Relaxed structures: GaAlS3

In GaAlS3, every S atom was replaced by O or Se. Each began in the structure of GaAlS3, and the atoms and the lattice relaxed within its symmetry.

GaAlS3 (Cc), relaxed in r2SCAN (VASP):
{"group": "Cc", "cell": {"a": 11.267, "b": 6.469, "c": 7.033, "beta": 121.3}, "sites": [["Al", "4a", 0.1585, 0.4324, 0.4871], ["Ga", "4a", 0.0002, 0.0996, 0.9982], ["S", "4a", 0.1276, 0.0901, 0.3831], ["S", "4a", 0.2934, 0.4204, 0.8686], ["S", "4a", 0.459, 0.0884, 0.3544]]}

GaAlS3 (Cc), relaxed in PBEsol (VASP):
{"group": "Cc", "cell": {"a": 11.14, "b": 6.407, "c": 6.98, "beta": 121.27}, "sites": [["Al", "4a", 0.1578, 0.4319, 0.485], ["Ga", "4a", 0.4999, 0.4011, 0.4973], ["S", "4a", 0.1325, 0.0851, 0.3838], ["S", "4a", 0.2946, 0.4106, 0.8706], ["S", "4a", 0.454, 0.0848, 0.3548]]}

GaAlO3 (Cm), relaxed in r2SCAN (VASP):
{"group": "Cm", "cell": {"a": 8.379, "b": 5.408, "c": 2.91, "beta": 90.02}, "sites": [["Al", "2a", 0.1609, 0.5, 0.6212], ["Ga", "2a", 0.0066, 0, 0.121], ["O", "2a", 0.2788, 0.5, 0.1212], ["O", "4b", 0.0462, 0.2297, 0.621]]}

GaAlO3 (started in Cm), relaxed in PBEsol (VASP) (doubtful: it relaxed to a cell whose proportions differ from the given one's by over 8%):
{"group": "Amm2", "cell": {"a": 2.914, "b": 5.412, "c": 8.408}, "sites": [["Al", "2b", 0.5, 0, 0.3389], ["Ga", "2a", 0, 0, 0.9935], ["O", "2a", 0, 0, 0.2205], ["O", "4e", 0.5, 0.2293, 0.9543]]}

GaAlSe3 (Cc), relaxed in r2SCAN (VASP):
{"group": "Cc", "cell": {"a": 11.808, "b": 6.778, "c": 7.388, "beta": 120.89}, "sites": [["Al", "4a", 0.1583, 0.434, 0.4872], ["Ga", "4a", 0.4991, 0.4013, 0.4988], ["Se", "4a", 0.1323, 0.0863, 0.3846], ["Se", "4a", 0.2945, 0.4088, 0.8709], ["Se", "4a", 0.4545, 0.087, 0.3499]]}

GaAlSe3 (Cc), relaxed in PBEsol (VASP):
{"group": "Cc", "cell": {"a": 11.648, "b": 6.706, "c": 7.327, "beta": 120.81}, "sites": [["Al", "4a", 0.1577, 0.4337, 0.4865], ["Ga", "4a", 0.4988, 0.4025, 0.4977], ["Se", "4a", 0.1377, 0.0817, 0.3854], ["Se", "4a", 0.2958, 0.3973, 0.8739], ["Se", "4a", 0.4487, 0.084, 0.3479]]}

GaAlSe3 (Cc), held on the lattice of GaAlS3, relaxed in r2SCAN (VASP):
{"group": "Cc", "cell": {"a": 11.265, "b": 6.469, "c": 7.032, "beta": 121.29}, "sites": [["Al", "4a", 0.157, 0.4286, 0.4844], ["Ga", "4a", 0.4979, 0.4011, 0.4925], ["Se", "4a", 0.1445, 0.0734, 0.3857], ["Se", "4a", 0.297, 0.3883, 0.8794], ["Se", "4a", 0.4423, 0.0725, 0.3495]]}

GaAlSe3 (Cc), held on the lattice of GaAlS3, relaxed in PBEsol (VASP):
{"group": "Cc", "cell": {"a": 11.14, "b": 6.407, "c": 6.98, "beta": 121.27}, "sites": [["Al", "4a", 0.1564, 0.4293, 0.4825], ["Ga", "4a", 0.4974, 0.4037, 0.4907], ["Se", "4a", 0.1496, 0.0696, 0.3862], ["Se", "4a", 0.2982, 0.3767, 0.8817], ["Se", "4a", 0.4371, 0.0701, 0.3502]]}
